Relaxed structures from a DFT study of the asymmetric 81° grain boundary (4 -1 -3)/(2 -1 -15) in D023 Al3Zr

They can include metastable forms and reference structures, such as a clean host or a free molecule. Learned potentials proposed many of the starting structures, and made any amorphous part.

A form of the boundary (198 Al and 66 Zr atoms), relaxed in r2SCAN:
264
Lattice="9.0065 0 0.0065 -4.445 15.9222 -0.0058 -2.8911 -1.0998 32.2974" pbc="T T T"
Al -2.223 7.961 0
Al 3.603 3.036 0.227
Zr 5.305 5.535 0.151
Al 2.026 0.572 0.352
Al 5.015 14.027 0.467
Al 3.419 11.555 0.598
Al 1.825 9.098 0.726
Zr 0.125 6.597 0.807
Al 7.662 4.18 0.98
Zr 6.204 1.744 1.1
Al 0.072 15.187 1.174
Al -1.513 12.683 1.319
Al 5.916 10.21 1.471
Al 4.289 7.767 1.554
Al 2.704 5.293 1.671
Zr 1.017 2.821 1.784
Al 8.575 0.392 1.916
Zr 2.677 13.891 2.047
Al 0.959 11.393 2.142
Al -0.659 8.877 2.306
Al 6.787 6.472 2.446
Al 5.191 3.947 2.528
Al 3.608 1.548 2.588
Zr -2.512 14.965 2.701
Al 5.059 12.495 2.85
Zr 3.549 10.061 3.021
Al 1.817 7.545 3.074
Al 0.224 5.144 3.291
Al 7.679 2.657 3.412
Al 6.14 0.236 3.474
Al 0.074 13.728 3.495
Zr -1.618 11.098 3.736
Zr 4.382 6.219 3.888
Al 5.838 8.693 4.042
Al 2.695 3.788 4.067
Al 1.088 1.32 4.235
Al 1.026 9.814 4.375
Al 2.686 12.365 4.36
Al 4.202 14.802 4.36
Al 6.755 4.91 4.799
Zr -0.796 7.409 4.776
Al 3.641 0.118 4.858
Zr 5.334 2.48 5.012
Al -2.462 13.437 5.103
Al 5.086 11.115 5.347
Al 3.351 8.333 5.43
Al 1.752 6.104 5.478
Al 0.226 12.213 5.614
Zr 0.12 3.555 5.693
Zr 1.869 14.628 5.79
Al 7.708 1.162 5.974
Al 2.664 2.2 6.339
Al 4.088 4.748 6.31
Al 5.609 6.784 6.393
Zr 2.635 10.759 6.568
Zr -3.317 15.666 6.709
Al -0.127 9.951 6.786
Al -0.674 14.445 6.8
Al 4.172 13.205 6.981
Al -0.889 5.824 7.1
Zr -2.776 9.224 7.205
Al 5.261 0.781 7.481
Al 6.535 3.716 7.461
Zr -2.062 12.141 7.664
Al 1.787 4.679 7.88
Al 1.07 12.797 8.025
Zr 0.965 7.647 8.128
Al 3.63 8.587 8.077
Al 3.208 15.419 8.276
Al 0.596 2.253 8.362
Al 4.033 3.161 8.387
Al 4.404 11.159 8.821
Zr 4.524 6.016 9.055
Al -1.812 7.251 9.065
Al 1.741 10.381 9.243
Al -1.002 14.692 9.272
Al 6.988 1.889 9.436
Al -0.953 9.787 9.495
Zr -3.717 13.856 9.707
Zr -0.802 4.607 9.812
Al 4.41 1.175 10.016
Al 2.629 13.165 10.144
Al 1.696 0.585 10.176
Al 1.808 5.808 10.182
Al 5.374 8.893 10.164
Al 2.714 8.205 10.633
Zr -0.058 12.347 10.638
Al 5.435 3.915 10.709
Al 7.94 -0.22 10.908
Al -2.743 11.495 10.852
Zr 2.616 3.184 10.973
Al -0.036 7.462 11.078
Al 0.885 14.966 11.353
Al -2.726 6.551 11.531
Al -0.091 2.421 11.564
Zr 3.568 10.838 11.621
Al -1.859 14.204 11.845
Al 3.659 5.831 12.043
Al 0.86 10.044 11.952
Zr 6.227 1.635 12.169
Al -4.544 13.449 12.347
Al 0.8 5.056 12.524
Zr -1.841 9.325 12.492
Al 3.507 0.976 12.666
Al 1.744 12.697 12.818
Al 4.47 8.515 12.918
Zr 0.82 0.138 13.018
Al -1.847 4.327 12.98
Al -0.947 11.929 13.283
Zr 1.752 7.808 13.449
Al 4.43 3.587 13.467
Al 2.669 15.352 13.669
Al -0.951 7.003 13.836
Al -3.641 11.162 13.764
Al 1.738 2.841 13.927
Zr -0.056 14.536 14.038
Al 2.654 10.409 14.252
Al -0.953 2.084 14.444
Zr 5.361 6.303 14.401
Al -2.744 13.86 14.629
Al -0.049 9.658 14.717
Al 2.652 5.499 14.807
Al 5.32 1.33 14.946
Zr 3.562 13.016 14.987
Al -2.747 8.906 15.192
Al 2.617 0.585 15.419
Zr -0.06 4.81 15.357
Al 0.857 12.327 15.579
Al 3.552 8.156 15.674
Al 6.243 3.994 15.761
Al -0.08 -0.168 15.904
Zr -1.844 11.508 15.957
Al 0.847 7.409 16.15
Zr 3.538 3.309 16.342
Al 1.774 14.986 16.395
Al -4.55 10.823 16.538
Al -1.858 6.661 16.625
Al 0.837 2.491 16.72
Zr 1.753 10.007 16.942
Al -0.923 14.232 16.88
Al 4.44 5.911 17.108
Zr -1.869 1.801 17.312
Al -3.626 13.487 17.353
Al -0.958 9.318 17.492
Al 1.742 5.16 17.582
Al 4.437 0.957 17.671
Zr -3.667 8.515 17.899
Al 2.647 12.733 17.855
Al -0.96 4.408 18.047
Zr 1.75 0.281 18.262
Al -0.044 11.976 18.372
Al 5.334 3.655 18.535
Al 2.644 7.814 18.464
Al -0.976 -0.535 18.631
Al -2.737 11.23 18.832
Zr -0.059 7.009 18.851
Al 2.64 2.888 19.016
Al 3.541 10.49 19.319
Zr 0.874 14.68 19.282
Al -2.776 6.302 19.381
Al -0.05 2.12 19.482
Al -1.813 13.841 19.633
Zr 3.534 5.492 19.808
Al 0.894 9.761 19.776
Al 6.238 1.368 19.953
Zr -4.534 13.182 20.13
Al 0.834 4.773 20.347
Al -1.965 8.986 20.256
Al 3.552 0.613 20.455
Zr -1.874 3.98 20.678
Al 1.784 12.397 20.735
Al 4.42 8.266 20.768
Al 0.809 -0.149 20.946
Al 1.73 7.355 21.222
Zr -0.923 11.634 21.326
Al 4.436 3.322 21.447
Al -6.246 15.038 21.391
Al -3.742 10.903 21.59
Zr 1.751 2.47 21.662
Al -1.02 6.612 21.666
Al -3.68 5.924 22.135
Al -0.114 9.009 22.117
Al -0.002 14.232 22.123
Al -0.935 1.653 22.155
Al -2.716 13.643 22.284
Zr 2.496 10.21 22.487
Zr 5.411 0.961 22.593
Al 2.647 5.03 22.804
Al -5.294 12.928 22.864
Al 2.695 0.125 23.027
Al -0.047 4.436 23.056
Al 3.506 7.566 23.234
Zr -2.831 8.802 23.244
Al -2.71 3.658 23.479
Al -2.339 11.656 23.912
Al 1.097 12.564 23.938
Al -1.514 -0.602 24.024
Al -1.936 6.23 24.222
Zr 0.729 7.17 24.171
Al 0.623 2.02 24.275
Al -0.093 10.138 24.42
Zr 3.755 2.676 24.635
Al -4.841 11.101 24.839
Al -3.567 14.036 24.818
Zr 4.469 5.593 25.095
Al 2.582 8.993 25.199
Al -2.479 1.612 25.318
Al 2.368 0.372 25.499
Al 1.82 4.866 25.514
Zr 5.01 -0.849 25.59
Zr -0.941 4.058 25.732
Al -3.915 8.033 25.906
Al -2.394 10.069 25.99
Al -0.97 12.618 25.96
Al -6.014 13.655 26.326
Zr -0.175 0.189 26.509
Zr 1.574 11.262 26.606
Al 1.467 2.604 26.685
Al -0.058 8.713 26.822
Al -1.657 6.484 26.87
Al -3.393 3.702 26.952
Al 4.155 1.381 27.197
Zr -3.641 12.337 27.288
Al -1.947 14.699 27.441
Zr 2.489 7.409 27.523
Al -5.061 9.907 27.5
Al -2.508 0.015 27.939
Al -0.992 2.452 27.94
Al 0.667 5.003 27.924
Al 0.605 13.497 28.064
Al -1.001 11.03 28.232
Al -4.145 6.124 28.257
Zr -2.689 8.599 28.411
Zr 3.311 3.72 28.564
Al 1.62 1.089 28.804
Al -4.447 14.581 28.825
Al -5.986 12.161 28.887
Al 1.47 9.673 29.008
Al -0.123 7.272 29.225
Zr -1.856 4.756 29.279
Al -3.365 2.322 29.449
Zr 4.206 -0.148 29.598
Al -1.914 13.269 29.712
Al -3.497 10.87 29.771
Al -5.094 8.345 29.853
Al 2.353 5.94 29.993
Al 0.734 3.424 30.157
Zr -0.984 0.926 30.252
Al -6.882 14.425 30.383
Zr 0.677 11.996 30.515
Al -1.01 9.524 30.628
Al -2.595 7.05 30.745
Al -4.222 4.607 30.829
Al 3.206 2.134 30.98
Al 1.622 -0.369 31.125
Zr -4.511 13.073 31.199
Al -5.968 10.637 31.32
Zr 1.568 8.22 31.493
Al -0.131 5.719 31.573
Al -1.725 3.262 31.701
Al -3.321 0.79 31.832
Al -0.332 14.245 31.947
Zr -3.612 9.282 32.149
Al -1.91 11.782 32.072

A form of the boundary (204 Al and 68 Zr atoms), relaxed in r2SCAN:
272
Lattice="9.0065 0 0.0067 -4.445 15.9222 0.0002 4.3562 5.5494 33.0647" pbc="T T T"
Al -1.543 13.455 0.121
Al 5.888 11 0.23
Zr 4.205 8.499 0.342
Al 2.73 6.061 0.486
Zr 1.255 3.638 0.625
Al 8.563 1.139 0.71
Al 2.536 14.591 0.839
Al 0.943 12.133 0.957
Al -0.631 9.683 1.063
Al 6.794 7.218 1.187
Zr 5.101 4.704 1.321
Al 3.623 2.271 1.433
Zr -2.304 15.764 1.584
Al 4.995 13.252 1.675
Al 3.43 10.808 1.806
Al 1.852 8.359 1.914
Al 0.265 5.888 2.031
Al 7.675 3.43 2.158
Zr 5.975 0.909 2.253
Al 0.048 14.403 2.414
Zr -1.421 11.969 2.541
Al 5.898 9.518 2.596
Al 4.321 7.025 2.767
Al 2.762 4.528 2.917
Al 1.158 2.089 2.977
Al 4.098 15.513 3.085
Zr 2.402 13.034 3.229
Al 0.957 10.623 3.366
Al 6.816 5.746 3.541
Zr -0.487 8.229 3.473
Al 5.183 3.179 3.766
Al 3.649 0.799 3.888
Al -2.43 14.181 3.939
Al 4.979 11.735 4.108
Zr 3.318 9.265 4.197
Al 1.905 6.84 4.311
Zr 0.417 4.388 4.428
Al 7.672 1.847 4.456
Al 1.594 15.342 4.718
Al 0.028 12.857 4.833
Al 5.926 8.078 4.893
Al -1.521 10.468 4.942
Zr 4.244 5.458 5.155
Zr -3.214 16.452 5.279
Al 4.081 14.001 5.458
Al 2.717 3.028 5.555
Al 6.919 4.172 5.705
Al 2.465 11.483 5.695
Al -0.461 6.711 5.751
Al 0.992 9.151 5.873
Al -0.821 15.166 6.206
Zr 5.139 1.708 6.301
Zr -2.34 12.794 6.405
Al 4.953 10.143 6.548
Al 9.117 2.626 6.731
Al 3.222 16.268 6.74
Al 2.021 5.469 6.772
Al 3.444 7.834 6.833
Al 6.016 6.579 6.954
Zr 1.446 13.637 7.103
Zr 7.588 8.882 7.287
Al -0.136 11.365 7.419
Al 4.058 12.486 7.677
Al 5.488 15.184 7.744
Al -1.869 17.138 7.72
Zr 8.63 5.098 7.917
Al 5.982 4.262 8.105
Al 0.991 7.594 8.207
Zr 2.191 10.206 8.48
Zr 3.41 3.639 8.599
Al 6.32 11.135 8.611
Al 1.767 15.653 8.751
Al -0.914 14.496 8.88
Al 9.833 2.875 9.241
Al 4.305 6.244 9.161
Al 6.985 6.806 9.204
Zr 7.151 2.137 9.504
Al 5.538 13.544 9.691
Al 1.697 5.446 9.805
Al -0.762 9.799 9.893
Al -0.029 17.255 9.861
Zr 5.365 8.793 9.97
Al 2.757 12.953 9.951
Al 0.097 12.242 10.365
Zr -2.676 16.38 10.423
Al 8.008 4.641 10.484
Al 2.651 8.134 10.563
Al 5.292 3.915 10.78
Al 3.611 15.669 10.826
Zr -0.026 7.275 11.01
Al 6.241 11.365 11.187
Al 2.639 3.144 11.288
Zr 0.893 14.886 11.297
Al 3.57 10.699 11.352
Al 8.91 2.323 11.764
Al 6.218 6.638 11.752
Al -1.771 14.086 11.825
Zr 3.513 5.764 11.984
Al 0.923 9.934 11.993
Al 1.778 17.536 12.179
Zr 4.501 13.396 12.355
Al 7.177 9.167 12.479
Al 9.835 5.059 12.631
Al -0.902 16.758 12.642
Al 1.796 12.581 12.717
Al 4.447 8.467 12.898
Zr 7.108 4.218 13.009
Al 5.41 16.003 13.133
Al 1.758 7.678 13.409
Zr -0.9 11.883 13.354
Al 4.417 3.527 13.542
Al 2.692 15.269 13.578
Al 5.373 11.106 13.809
Zr 10.734 2.686 13.922
Al 8.068 6.927 13.923
Al 0.005 14.501 14.071
Zr 2.668 10.399 14.306
Al 5.322 6.184 14.402
Al 3.587 17.916 14.496
Al 6.302 13.746 14.582
Al -0.031 9.578 14.726
Al 2.635 5.424 14.862
Zr 0.89 17.108 14.854
Al 3.582 12.999 15.057
Zr 6.264 8.887 15.32
Al 8.947 4.661 15.359
Al -1.806 16.404 15.428
Al 0.885 12.246 15.54
Al 3.551 8.084 15.692
Al 6.237 3.912 15.824
Zr 4.502 15.59 15.81
Al 7.184 11.489 16.048
Al 3.535 3.161 16.291
Zr 9.849 7.391 16.287
Al 1.793 14.907 16.379
Al 4.471 10.739 16.53
Al 7.149 6.572 16.681
Zr -0.906 14.088 16.773
Al 5.407 18.318 16.77
Al 1.759 9.99 17.012
Al 2.705 17.567 17.236
Zr 4.441 5.889 17.251
Al 5.391 13.395 17.368
Al 8.057 9.233 17.52
Al 1.742 5.075 17.626
Zr 2.679 12.592 17.74
Al -0.005 16.818 17.701
Al 5.36 8.48 18.004
Zr 8.052 4.371 18.206
Al 6.308 16.055 18.198
Al -0.033 11.901 18.327
Al 2.64 7.733 18.479
Al 5.355 3.563 18.564
Al 3.621 15.295 18.659
Zr 6.274 11.08 18.754
Al 8.937 6.978 18.989
Al 0.875 14.552 19.137
Zr -1.791 18.793 19.139
Al 3.569 10.373 19.251
Al 6.251 6.21 19.482
Al 4.526 17.952 19.518
Zr 9.842 9.595 19.706
Al 7.184 13.801 19.651
Al 3.533 5.476 19.927
Zr 1.834 17.261 20.051
Al 4.496 13.012 20.162
Al 7.146 8.898 20.343
Al 9.845 4.721 20.418
Al -0.893 16.42 20.429
Al 1.766 12.312 20.581
Zr 4.442 8.083 20.705
Al 7.164 3.943 20.881
Al 8.019 11.545 21.067
Zr 5.43 15.715 21.076
Al 10.713 7.393 21.236
Al 2.725 14.841 21.308
Al 0.033 19.156 21.297
Al 5.373 10.78 21.708
Zr 8.05 6.593 21.763
Al 6.303 18.335 21.772
Al 2.701 10.114 21.873
Zr 8.968 14.204 22.05
Al 5.332 5.81 22.234
Al 3.651 17.564 22.28
Al 6.291 13.345 22.497
Zr 11.619 5.099 22.637
Al 0.934 16.838 22.576
Al 8.845 9.237 22.695
Al 6.186 8.526 23.109
Zr 3.578 12.685 23.09
Al 8.972 4.224 23.2
Al 9.704 11.68 23.167
Al 7.245 16.033 23.255
Al 3.405 7.935 23.369
Zr 1.792 19.342 23.556
Al -0.891 18.604 23.819
Al 1.957 14.673 23.856
Al 4.637 15.235 23.9
Al 9.857 6.983 24.18
Al 7.175 5.826 24.31
Al 2.623 10.344 24.449
Zr 5.533 17.84 24.461
Zr 6.751 11.273 24.58
Al 7.951 13.885 24.854
Al 2.96 17.217 24.955
Zr 0.313 16.381 25.143
Al 10.811 4.341 25.34
Al 3.455 6.295 25.316
Al 4.885 8.993 25.383
Al 9.079 10.114 25.641
Zr 1.354 12.597 25.773
Zr 7.497 7.842 25.957
Al 2.927 14.9 26.106
Al 5.499 13.645 26.227
Al 5.721 5.211 26.32
Al 6.922 16.01 26.288
Al -0.174 18.853 26.329
Al 3.989 11.336 26.512
Zr 11.283 8.685 26.656
Zr 3.804 19.771 26.759
Al 9.763 6.313 26.854
Al 7.951 12.328 27.187
Al 9.404 14.768 27.309
Al 6.478 9.996 27.365
Al 2.023 17.307 27.355
Al 6.226 18.451 27.505
Al 4.862 7.478 27.602
Zr 12.157 5.027 27.781
Zr 4.698 16.021 27.905
Al 10.464 11.011 28.118
Al 8.915 8.622 28.227
Al 3.016 13.401 28.167
Al 7.349 6.137 28.342
Zr 8.525 17.091 28.632
Al 1.271 19.632 28.604
Al 7.037 14.639 28.75
Zr 5.624 12.214 28.863
Al 3.963 9.744 28.953
Al 11.372 7.298 29.121
Al 5.293 20.68 29.172
Al 3.76 18.3 29.295
Al 2.126 15.733 29.519
Zr 9.429 13.25 29.587
Al 7.985 10.856 29.694
Zr 6.54 8.445 29.831
Al 4.844 5.966 29.976
Al 6.18 16.951 30.143
Al 7.785 19.39 30.084
Al 4.621 14.454 30.293
Zr 10.364 9.51 30.519
Al 3.044 11.961 30.464
Al 8.894 7.076 30.646
Zr 2.967 20.57 30.807
Al 1.268 18.049 30.902
Al 8.677 15.591 31.029
Al 7.09 13.12 31.146
Al 5.512 10.671 31.254
Al 3.948 8.227 31.385
Zr 11.246 5.715 31.477
Al 5.319 19.208 31.627
Zr 3.842 16.775 31.74
Al 2.148 14.261 31.873
Al 9.573 11.796 31.997
Al 8 9.346 32.103
Al 6.406 6.888 32.221
Zr 7.687 17.841 32.435
Al 0.379 20.34 32.35
Al 6.212 15.418 32.574
Zr 4.738 12.98 32.718
Al 3.054 10.479 32.83
Al 10.485 8.024 32.939
Al 8.859 5.549 33.065

A form of the boundary (204 Al and 68 Zr atoms), relaxed in r2SCAN:
272
Lattice="9.0065 0 0.0005 -4.445 15.9222 0.0071 4.3647 5.4263 33.0677" pbc="T T T"
Al 4.503 0 0
Al -1.538 13.452 0.13
Al 5.89 10.995 0.241
Zr 4.204 8.498 0.343
Al 2.729 6.064 0.477
Zr 1.253 3.643 0.612
Al 8.562 1.141 0.7
Al 2.537 14.59 0.843
Al 0.945 12.131 0.972
Al -0.629 9.681 1.072
Al 6.792 7.219 1.186
Zr 5.097 4.707 1.309
Al 3.622 2.272 1.421
Zr -2.301 15.761 1.582
Al 4.999 13.244 1.683
Al 3.432 10.806 1.819
Al 1.854 8.363 1.922
Al 0.264 5.89 2.025
Al 7.669 3.432 2.147
Zr 5.972 0.904 2.251
Al 0.052 14.4 2.425
Al 5.899 9.514 2.605
Zr -1.414 11.965 2.556
Al 4.318 7.029 2.766
Al 2.757 4.533 2.901
Al 1.149 2.094 2.954
Al 4.095 15.509 3.072
Zr 2.405 13.039 3.239
Al 0.957 10.628 3.386
Al 6.813 5.742 3.534
Zr -0.486 8.224 3.479
Al 5.175 3.18 3.742
Al 3.646 0.795 3.877
Al -2.427 14.167 3.94
Al 4.975 11.728 4.125
Zr 3.311 9.273 4.219
Al 1.906 6.836 4.309
Al 7.667 1.845 4.434
Zr 0.414 4.386 4.415
Al 1.591 15.344 4.748
Al 5.925 8.066 4.905
Al -1.505 10.456 4.95
Al 0.057 12.878 4.891
Zr 4.242 5.448 5.137
Zr -3.223 16.453 5.234
Al 2.699 3.027 5.518
Al 4.079 14.015 5.46
Al 6.909 4.162 5.691
Al 2.412 11.53 5.733
Al -0.461 6.694 5.75
Al 0.994 9.139 5.878
Al -0.835 15.161 6.203
Zr 5.101 1.724 6.264
Zr -2.343 12.748 6.399
Al 4.947 10.127 6.545
Al 9.088 2.599 6.707
Al 2.035 5.443 6.778
Al 3.464 7.796 6.836
Al 3.18 16.297 6.759
Al 6.022 6.531 6.951
Zr 7.601 8.855 7.292
Zr 1.437 13.767 7.275
Al -0.087 11.369 7.422
Al 5.583 15.087 7.63
Al 4.047 12.461 7.681
Al -1.936 17.132 7.661
Zr 8.635 5.059 7.903
Al 6.007 4.179 8.114
Al 0.995 7.549 8.21
Zr 2.258 10.147 8.422
Zr 3.42 3.564 8.584
Al 6.329 11.075 8.614
Al -0.966 14.442 8.863
Al 3.322 15.005 9.034
Al 9.807 2.82 9.219
Al 4.318 6.165 9.155
Al 6.993 6.751 9.196
Zr 7.146 1.923 9.428
Al -0.012 17.027 9.622
Al 5.582 13.447 9.658
Al 1.692 5.37 9.803
Al -0.761 9.736 9.917
Zr 5.369 8.721 9.973
Al 2.704 12.641 10.002
Al 0.026 12.213 10.315
Zr 6.24 16.302 10.387
Al 7.971 4.553 10.455
Al 2.645 8.055 10.54
Al 5.289 3.799 10.754
Zr -0.032 7.196 11.018
Al 6.223 11.29 11.189
Zr 0.948 14.803 11.185
Al 2.652 3.039 11.263
Al 3.589 15.86 11.329
Al 3.595 10.567 11.414
Al 6.21 6.559 11.73
Al 8.925 2.352 11.768
Al -1.76 14.043 11.806
Zr 3.51 5.685 11.974
Al 0.916 9.86 12.001
Al 1.709 17.498 12.166
Zr 4.49 13.339 12.345
Al 7.164 9.095 12.486
Al 9.832 4.995 12.625
Al -0.903 16.676 12.595
Al 1.778 12.528 12.718
Al 4.445 8.378 12.913
Zr 7.095 4.17 13.008
Al 5.467 15.948 13.183
Zr -0.912 11.819 13.345
Al 1.756 7.608 13.408
Al 4.409 3.474 13.545
Al 2.634 15.171 13.664
Al 5.365 11.052 13.817
Zr 10.742 2.638 13.929
Al 8.061 6.868 13.922
Al -0.015 14.45 14.04
Zr 2.657 10.335 14.306
Al 5.317 6.123 14.395
Al 3.579 17.84 14.466
Al 6.293 13.68 14.58
Al 8.965 9.516 14.734
Al 2.628 5.365 14.861
Zr 0.871 17.06 14.867
Al 3.583 12.938 15.058
Zr 6.255 8.826 15.325
Al 8.941 4.597 15.355
Al -1.807 16.352 15.437
Al 0.878 12.199 15.531
Al 3.541 8.028 15.695
Al 6.23 3.846 15.828
Zr 4.497 15.534 15.829
Al 7.182 11.428 16.051
Al 3.531 3.103 16.296
Zr 9.843 7.33 16.293
Al 1.78 14.864 16.407
Al 4.464 10.682 16.532
Al 7.148 6.5 16.658
Zr -0.915 14.034 16.772
Al 5.397 18.261 16.769
Al 1.746 9.935 17.014
Zr 4.43 5.83 17.236
Al 2.698 17.518 17.237
Al 5.387 13.335 17.37
Al 8.05 9.165 17.534
Al 10.735 5.011 17.628
Zr 2.673 12.538 17.74
Al -0.013 16.767 17.71
Al 5.345 8.426 18.007
Zr 8.057 4.304 18.198
Al 6.3 15.998 18.204
Al -0.037 11.848 18.331
Al 2.635 7.684 18.485
Al 5.349 3.524 18.599
Al 3.61 15.241 18.669
Zr 6.271 11.029 18.759
Al 8.943 6.913 19.025
Al 0.867 14.496 19.143
Zr -1.814 18.726 19.136
Al 3.563 10.311 19.248
Al 6.294 6.193 19.401
Al 4.519 17.89 19.52
Zr 9.84 9.545 19.72
Al 7.172 13.756 19.657
Al 3.461 5.416 19.882
Zr 1.833 17.194 20.057
Al 4.483 12.986 20.152
Al 7.15 8.836 20.347
Al -0.904 16.369 20.44
Al 9.83 4.688 20.47
Al 1.764 12.269 20.579
Zr 4.438 8.025 20.72
Al 7.219 3.865 20.899
Al 8.012 11.503 21.064
Zr 5.418 15.679 21.091
Al 10.688 7.321 21.259
Al 2.718 14.805 21.334
Al 0.003 19.012 21.297
Al 5.339 5.504 21.735
Al 5.333 10.797 21.651
Al 6.276 18.324 21.802
Zr 7.98 6.561 21.88
Al 2.705 10.074 21.876
Zr 8.96 14.168 22.047
Al 3.639 17.565 22.311
Al 6.283 13.309 22.524
Al 0.957 16.811 22.61
Zr 2.688 5.062 22.678
Al 8.902 9.151 22.75
Al 6.224 8.723 23.063
Al 9.689 11.628 23.148
Zr 3.559 12.643 23.092
Al 7.236 15.994 23.262
Al 8.94 4.337 23.443
Al 3.346 7.917 23.407
Zr 1.782 19.441 23.637
Al -0.879 18.543 23.846
Al 1.935 14.612 23.869
Al 4.61 15.198 23.91
Al 5.606 6.359 24.031
Al 9.894 6.922 24.202
Al 2.599 10.289 24.451
Zr 5.508 17.8 24.481
Zr 6.67 11.217 24.643
Al 7.933 13.815 24.855
Al 2.921 17.185 24.951
Zr 0.293 16.305 25.162
Al 10.864 4.232 25.404
Al 3.345 6.277 25.435
Al 4.881 8.903 25.384
Al 9.015 9.995 25.643
Zr 7.491 7.597 25.79
Zr 1.327 12.508 25.773
Al 2.906 14.833 26.113
Al 5.464 13.567 26.229
Al 5.748 5.066 26.306
Al 6.893 15.921 26.287
Al -0.16 18.765 26.358
Al 3.981 11.237 26.52
Zr 11.271 8.616 26.666
Zr 3.827 19.64 26.801
Al 9.763 6.203 26.862
Al 7.934 12.225 27.187
Al 6.516 9.834 27.332
Al 9.389 14.67 27.315
Al 2.019 17.201 27.374
Al 6.229 18.337 27.547
Al 4.849 7.348 27.605
Zr 12.151 4.911 27.831
Zr 4.686 15.916 27.928
Al 10.433 10.907 28.115
Al 8.871 8.486 28.174
Al 3.003 13.298 28.16
Al 7.337 6.02 28.317
Zr 8.514 16.978 28.649
Al 1.26 19.519 28.631
Zr 5.617 12.091 28.846
Al 7.022 14.528 28.756
Al 3.953 9.636 28.94
Al 11.355 7.197 29.125
Al 5.282 20.569 29.188
Al 3.753 18.184 29.323
Al 2.115 15.622 29.531
Zr 9.414 13.139 29.586
Al 7.971 10.736 29.679
Zr 6.523 8.325 29.826
Al 4.833 5.855 29.993
Al 7.779 19.27 30.111
Al 6.171 16.831 30.164
Al 4.61 14.335 30.299
Zr 10.342 9.399 30.509
Al 3.029 11.85 30.46
Al 8.876 6.964 30.639
Zr 2.956 20.46 30.814
Al 1.259 17.932 30.918
Al 8.664 15.474 31.04
Al 7.074 13.001 31.143
Al 5.496 10.558 31.245
Al 3.929 8.12 31.382
Zr 11.229 5.603 31.483
Al 5.306 19.092 31.644
Zr 3.831 16.657 31.756
Al 2.136 14.145 31.879
Al 9.557 11.683 31.993
Al 7.983 9.233 32.093
Al 6.391 6.774 32.221
Al 0.366 20.223 32.365
Zr 7.675 17.721 32.453
Al 6.199 15.3 32.588
Zr 4.724 12.865 32.722
Al 3.038 10.369 32.824
Al 10.466 7.912 32.935
